Relaxed structures: Pnma Ca2SiO4(100) on Fm-3m RbBr(110)

1 cell of Ca2SiO4(100) on 1 of RbBr(110), with [001] along [1-10]; the film is strained by +1.7% and −4.4% in the plane and +1.5% along its normal. The learned potential PET-MAD placed the film on the substrate, for up to three pairs of terminations. DFT then relaxed up to 6 Å on each side of the interface, with the rest of the substrate held and the rest of the film rigid, and the same atoms of each slab alone.

The interface (8 Br, 16 Ca, 32 O, 8 Rb and 8 Si atoms), relaxed in r2SCAN+rVV10:
72
Lattice="4.8483 0 0 0 6.8565 0 0 0 53.76" pbc="T T F"
Rb 2.417 3.425 6.879
Br 2.438 6.854 6.864
Rb 0.007 0.003 9.193
Br 4.844 3.432 9.186
Br 2.424 0 11.656
Rb 2.424 3.428 11.656
Rb 0 0 14.08
Br 0 3.428 14.08
Br 2.424 0 16.504
Rb 2.424 3.428 16.504
Rb 0 0 18.928
Br 0 3.428 18.928
Rb 2.407 3.423 21.262
Br 2.448 6.852 21.414
Br 4.798 3.42 23.703
Rb 0.102 6.848 24.11
Ca 2.505 3.419 25.536
O 1.829 1.349 25.987
O 1.829 5.49 25.987
Si 2.401 6.848 26.71
O 4.005 6.848 26.813
O 3.718 3.419 27.371
Ca 0.301 1.675 27.809
Ca 0.301 5.164 27.808
O 1.75 6.847 28.238
O 1.473 3.42 28.831
Si 3.084 3.419 28.907
O 3.711 2.102 29.648
O 3.711 4.737 29.648
Ca 2.801 6.847 30.269
Ca 0.385 3.42 30.968
O 1.294 1.304 31.602
O 1.295 5.533 31.605
Si 0.659 6.847 32.351
O 3.895 6.848 32.386
O 4.202 3.419 33.017
Ca 2.738 1.705 33.452
Ca 2.739 5.134 33.453
O 1.275 6.848 33.888
O 1.583 3.419 34.519
Si 4.818 3.419 34.553
O 4.183 2.105 35.3
O 4.183 4.732 35.302
Ca 0.245 6.848 35.937
Ca 2.669 3.418 36.64
O 1.758 1.304 37.276
O 1.76 5.533 37.275
Si 2.394 6.847 38.023
O 4.007 6.848 38.057
O 3.7 3.419 38.689
Ca 0.315 1.705 39.126
Ca 0.315 5.132 39.121
O 1.779 6.846 39.559
O 1.471 3.419 40.19
Si 3.084 3.419 40.225
O 3.719 2.105 40.972
O 3.718 4.732 40.973
Ca 2.808 6.847 41.608
Ca 0.365 3.421 42.319
O 1.272 1.304 42.899
O 1.273 5.534 42.901
Si 0.655 6.848 43.641
O 3.898 6.848 43.762
O 4.138 3.42 44.331
Ca 2.694 1.769 44.741
Ca 2.695 5.071 44.744
O 1.323 6.849 45.174
O 1.52 3.418 45.711
Si 4.776 3.42 45.881
O 4.212 2.027 46.554
O 4.214 4.814 46.553
Ca 0.068 6.85 46.894

The strained slab of Pnma Ca2SiO4(100) alone (16 Ca, 32 O and 8 Si atoms), relaxed in r2SCAN+rVV10:
56
Lattice="4.8483 0 0 0 6.8565 0 0 0 34.56" pbc="T T F"
Ca 2.497 3.42 6.676
O 1.798 1.387 7.011
O 1.798 5.453 7.011
Si 2.361 6.848 7.685
O 3.955 6.848 7.853
O 3.753 3.42 8.389
Ca 0.278 1.644 8.819
Ca 0.278 5.195 8.82
O 1.72 6.848 9.234
O 1.478 3.42 9.799
Si 3.084 3.42 9.921
O 3.704 2.104 10.663
O 3.704 4.734 10.663
Ca 2.792 6.848 11.253
Ca 0.388 3.42 11.96
O 1.298 1.304 12.594
O 1.298 5.533 12.597
Si 0.663 6.847 13.343
O 3.898 6.848 13.378
O 4.206 3.419 14.008
Ca 2.742 1.705 14.444
Ca 2.743 5.134 14.444
O 1.279 6.848 14.879
O 1.586 3.419 15.51
Si 4.822 3.419 15.545
O 4.187 2.105 16.292
O 4.187 4.732 16.293
Ca 0.249 6.848 16.928
Ca 2.672 3.418 17.631
O 1.762 1.304 18.267
O 1.764 5.533 18.266
Si 2.398 6.847 19.014
O 4.011 6.848 19.049
O 3.703 3.419 19.68
Ca 0.319 1.705 20.118
Ca 0.319 5.132 20.113
O 1.782 6.846 20.551
O 1.475 3.419 21.182
Si 3.088 3.419 21.216
O 3.723 2.105 21.963
O 3.722 4.732 21.965
Ca 2.812 6.847 22.6
Ca 0.368 3.421 23.311
O 1.276 1.304 23.89
O 1.277 5.534 23.893
Si 0.659 6.848 24.633
O 3.902 6.848 24.754
O 4.142 3.42 25.323
Ca 2.698 1.769 25.733
Ca 2.698 5.071 25.735
O 1.327 6.849 26.165
O 1.524 3.418 26.702
Si 4.78 3.42 26.873
O 4.215 2.027 27.546
O 4.218 4.814 27.545
Ca 0.072 6.85 27.886
